Relaxed structures from a DFT study of the aqueous equilibrium [Co(H2O)6]²⁺ ⇌ [Co(OH)(H2O)5]⁺ + H⁺

They can include metastable forms and fragments. Learned potentials proposed many of the starting structures.

A dissolved species (1 Co, 12 H and 6 O atoms, charge +2, quartet), relaxed in B3LYP-D4 in a continuum of water:
19
pbc="F F F"
Co 0 0 0
O -1.016 -0.282 1.833
O -1.882 -0.073 -0.975
O 1.881 0.075 0.976
O 1.019 0.28 -1.831
O -0.101 2.093 0.342
O 0.096 -2.092 -0.346
H -1.03 0.484 2.43
H -1.94 -0.573 1.76
H -2.453 0.703 -0.85
H -1.852 -0.221 -1.935
H 1.851 0.223 1.936
H 2.456 -0.698 0.851
H 1.943 0.57 -1.756
H 1.034 -0.489 -2.425
H -0.963 2.51 0.181
H 0.545 2.634 -0.142
H 0.959 -2.511 -0.194
H -0.545 -2.633 0.144

A dissolved species (1 Co, 10 H and 5 O atoms, charge +2, quartet), relaxed in B3LYP-D4 in a continuum of water:
16
pbc="F F F"
Co -0.061 0.123 -0.009
O -0.696 1.99 -0.621
O -1.659 -0.149 1.23
O 1.775 0.823 0.528
O -0.251 -0.861 -1.786
O 0.627 -1.75 0.808
H -0.148 2.443 -1.284
H -1.611 2.062 -0.942
H -2.119 0.635 1.575
H -1.592 -0.779 1.967
H 1.862 1.759 0.773
H 2.331 0.32 1.146
H 0.219 -1.701 -1.92
H -0.17 -0.357 -2.613
H 1.478 -2.063 0.46
H 0.014 -2.494 0.687

A dissolved species (1 Co, 12 H and 6 O atoms, charge +2, quartet), relaxed in B3LYP-D4 in a continuum of water:
19
pbc="F F F"
Co -0.174 0.049 0.056
O -1.582 1.063 -1.151
O 0.198 -1.24 -1.594
O 1.197 -0.976 1.317
O -0.605 1.319 1.687
O -1.661 -1.315 0.684
O 1.275 1.469 -0.577
H 1.512 -1.835 0.99
H 0.722 -0.866 -2.321
H -0.297 2.236 1.603
H -1.93 -1.975 0.024
H -1.313 1.945 -1.457
H 1.576 1.394 -1.497
H -1.462 -1.819 1.49
H 0.618 -2.09 -1.382
H 1.996 -0.483 1.563
H -1.865 0.586 -1.948
H -0.287 1.015 2.553
H 2.083 1.523 -0.041

A dissolved species (1 Co, 10 H and 5 O atoms, charge +2, quartet), relaxed in B3LYP-D4 in a continuum of water:
16
pbc="F F F"
Co -0.091 -0.048 -0.077
O -1.48 -0.488 -1.54
O 1.253 0.457 1.53
O -0.898 1.788 0.285
O -0.565 -1.711 1.005
O 1.61 -0.206 -1.185
H -1.567 0.14 -2.277
H -1.462 -2.079 0.936
H 1.924 -0.217 1.726
H -0.352 2.481 0.692
H 2.417 0.257 -0.904
H 0.82 0.638 2.38
H -1.416 2.217 -0.417
H 1.55 -0.105 -2.15
H -1.429 -1.369 -1.949
H -0.315 -1.754 1.943

A dissolved species (1 Co, 12 H and 6 O atoms, charge +2, quartet), relaxed in B3LYP-D4 in a continuum of water:
19
pbc="F F F"
Co -0.092 -0.003 0.011
O 2.022 -0.08 -0.084
O -2.204 0.163 -0.059
O -0.071 2.051 -0.526
O -0.013 0.611 2.036
O -0.238 -0.715 -1.983
O -0.178 -2.015 0.66
H 0.614 -2.355 1.108
H -0.657 -0.11 -2.617
H -2.693 -0.675 -0.066
H -0.495 2.273 -1.372
H 0.778 0.342 2.531
H 2.42 -0.966 -0.103
H 2.497 0.404 0.612
H -0.388 -2.668 -0.028
H -0.102 1.567 2.187
H 0.599 -0.985 -2.395
H -2.606 0.693 0.649
H 0.807 2.465 -0.559

A dissolved species (1 Co, 12 H and 6 O atoms, charge +2, quartet), relaxed in B3LYP-D4 in a continuum of water:
19
pbc="F F F"
Co 0.03 0.012 -0.039
O -0.473 -1.867 0.796
O 1.166 -0.913 -1.572
O -1.784 0.042 -1.138
O 1.821 -0.027 1.099
O -0.976 1.02 1.526
O 0.485 1.839 -1.01
H 0.227 -2.297 1.315
H -1.265 -1.887 1.358
H 0.84 -0.788 -2.478
H 1.302 -1.87 -1.474
H -1.699 -0.013 -2.104
H -2.434 -0.637 -0.895
H 1.769 0.357 1.989
H 2.594 0.388 0.682
H -1.839 1.401 1.293
H -1.128 0.505 2.336
H -0.047 2.605 -0.74
H 1.41 2.129 -0.944

A dissolved species with 12 outer waters (1 Co, 36 H and 18 O atoms, charge +2, quartet), relaxed in B3LYP-D4 in a continuum of water:
55
pbc="F F F"
Co -0.306 0.249 -0.254
O -0.998 1.906 -1.424
O -0.13 -0.979 -2.018
O 0.381 -1.392 0.94
O -0.54 1.401 1.55
O -2.374 -0.301 0.012
O 1.717 0.884 -0.528
H 0.795 -2.06 0.348
H 0.155 -0.502 -2.84
H -1.339 1.958 1.433
H -2.728 -0.737 -0.8
H -1.666 2.383 -0.89
H 1.841 1.402 -1.355
H -2.46 -0.954 0.744
H 0.539 -1.683 -1.856
H 1.113 -1.099 1.555
H -1.481 1.622 -2.253
H -0.709 0.878 2.376
H 2.424 0.195 -0.479
O -2.798 -1.355 -2.466
H -3.191 -2.198 -2.737
H -1.824 -1.497 -2.42
O -1.966 -1.981 2.15
H -1.059 -2.005 1.758
H -2.225 -2.899 2.316
O 1.291 -0.962 4.955
H 0.402 -0.675 4.636
H 1.174 -1.882 5.237
O -2.181 1.096 -3.697
H -2.564 0.239 -3.411
H -1.329 0.85 -4.117
O -2.908 2.422 0.537
H -3.133 1.479 0.405
H -3.733 2.88 0.76
O 2.412 -0.566 2.487
H 2.13 -0.774 3.411
H 2.372 0.417 2.413
O 3.55 -1.082 0.005
H 4.507 -0.965 -0.098
H 3.368 -1.036 0.97
O 1.692 -2.766 -1.049
H 2.529 -2.32 -0.779
H 1.898 -3.702 -1.184
O -1.055 -0.044 3.815
H -1.707 0.378 4.396
H -1.524 -0.8 3.384
O 1.38 2.514 -2.692
H 1.745 3.397 -2.854
H 0.505 2.643 -2.262
O 2.145 2.163 1.924
H 1.173 2.151 2.036
H 2.218 1.888 0.986
O 0.486 0.457 -4.239
H 1.033 0.124 -4.966
H 0.951 1.244 -3.87

A dissolved species with 12 outer waters (1 Co, 36 H and 18 O atoms, charge +2, quartet), relaxed in B3LYP-D4 in a continuum of water:
55
pbc="F F F"
Co -0.015 0.203 -0.185
O -1.202 1.548 -1.367
O 0.84 -0.628 -1.974
O 1.232 -1.057 1.069
O -0.828 1.159 1.545
O -1.307 -1.415 -0.25
O 1.485 1.721 -0.175
H 1.643 -1.746 0.489
H 1.468 0.011 -2.379
H -0.906 2.124 1.345
H -1.957 -1.464 -0.996
H -0.938 1.708 -2.303
H 1.964 1.782 -1.031
H -1.779 -1.709 0.566
H 1.367 -1.423 -1.727
H 1.966 -0.511 1.436
H -2.173 1.353 -1.353
H -0.326 1.084 2.395
H 2.14 1.583 0.542
O 2.779 0.919 2.145
H 3.667 0.904 2.531
H 2.145 0.987 2.896
O -2.509 -2.167 2.093
H -2.84 -3.076 2.151
H -1.695 -2.134 2.653
O 2.222 1.606 -2.819
H 3.001 1.752 -3.375
H 1.444 1.934 -3.326
O -3.82 0.915 -1.002
H -4.54 1.546 -1.154
H -3.805 0.731 -0.023
O -0.26 2.165 -3.88
H -0.517 3.053 -4.174
H -0.501 1.577 -4.614
O -3.174 -1.44 -2.222
H -3.542 -0.576 -1.921
H -2.793 -1.263 -3.096
O -3.513 0.425 1.641
H -3.408 -0.533 1.819
H -2.583 0.746 1.684
O 2.166 -2.757 -0.831
H 3.143 -2.879 -0.941
H 1.774 -3.64 -0.905
O 0.612 0.788 3.83
H 0.356 1.215 4.661
H 0.369 -0.165 3.915
O -0.087 -1.82 3.334
H 0.43 -1.688 2.499
H 0.324 -2.574 3.784
O -1.22 3.636 0.469
H -0.432 4.2 0.44
H -1.171 3.084 -0.343
O 4.869 -2.953 -1.112
H 5.287 -3.553 -0.473
H 5.148 -3.289 -1.979

A dissolved species with 12 outer waters (1 Co, 36 H and 18 O atoms, charge +2, quartet), relaxed in B3LYP-D4 in a continuum of water:
55
pbc="F F F"
Co -0.289 0.065 -0.119
O -1.567 1.303 -1.29
O -0.045 -1.259 -1.803
O 1.127 -1.158 0.973
O -0.654 1.323 1.488
O -1.874 -1.172 0.645
O 1.334 1.297 -0.842
H 1.367 -1.961 0.448
H 0.423 -0.774 -2.524
H -0.251 2.223 1.519
H -2.106 -1.898 0.016
H -1.521 1.283 -2.272
H 1.529 1.055 -1.777
H -1.605 -1.593 1.493
H 0.546 -2.012 -1.552
H 1.962 -0.642 1.105
H -2.506 1.146 -1.035
H -0.555 0.98 2.413
H 2.14 1.121 -0.302
O -2.231 -2.904 -1.424
H -3.029 -2.931 -1.973
H -1.588 -2.325 -1.889
O -0.162 0.55 4.042
H -0.155 -0.417 3.886
H 0.761 0.863 3.944
O -0.681 -4.986 -0.476
H -0.949 -5.177 0.436
H -1.34 -4.332 -0.806
O 1.226 0.496 -3.455
H 1.841 0.338 -4.186
H 0.419 0.91 -3.841
O -3.916 0.63 -0.033
H -3.357 -0.07 0.369
H -4.616 0.152 -0.504
O -0.529 -2.004 2.942
H 0.221 -1.822 2.326
H -0.404 -2.91 3.259
O 0.622 3.721 1.834
H 0.118 4.452 2.222
H 0.845 3.992 0.906
O -1.272 1.431 -4.049
H -1.441 2.32 -4.399
H -1.802 0.835 -4.603
O 1.4 -3.277 -0.694
H 0.722 -3.994 -0.575
H 2.199 -3.696 -1.045
O 2.181 1.967 3.275
H 1.684 2.695 2.83
H 2.79 2.401 3.892
O 3.137 0.636 1.115
H 2.921 1.148 1.937
H 4.092 0.481 1.124
O 1.202 4.056 -0.785
H 0.432 4.366 -1.286
H 1.205 3.076 -0.899
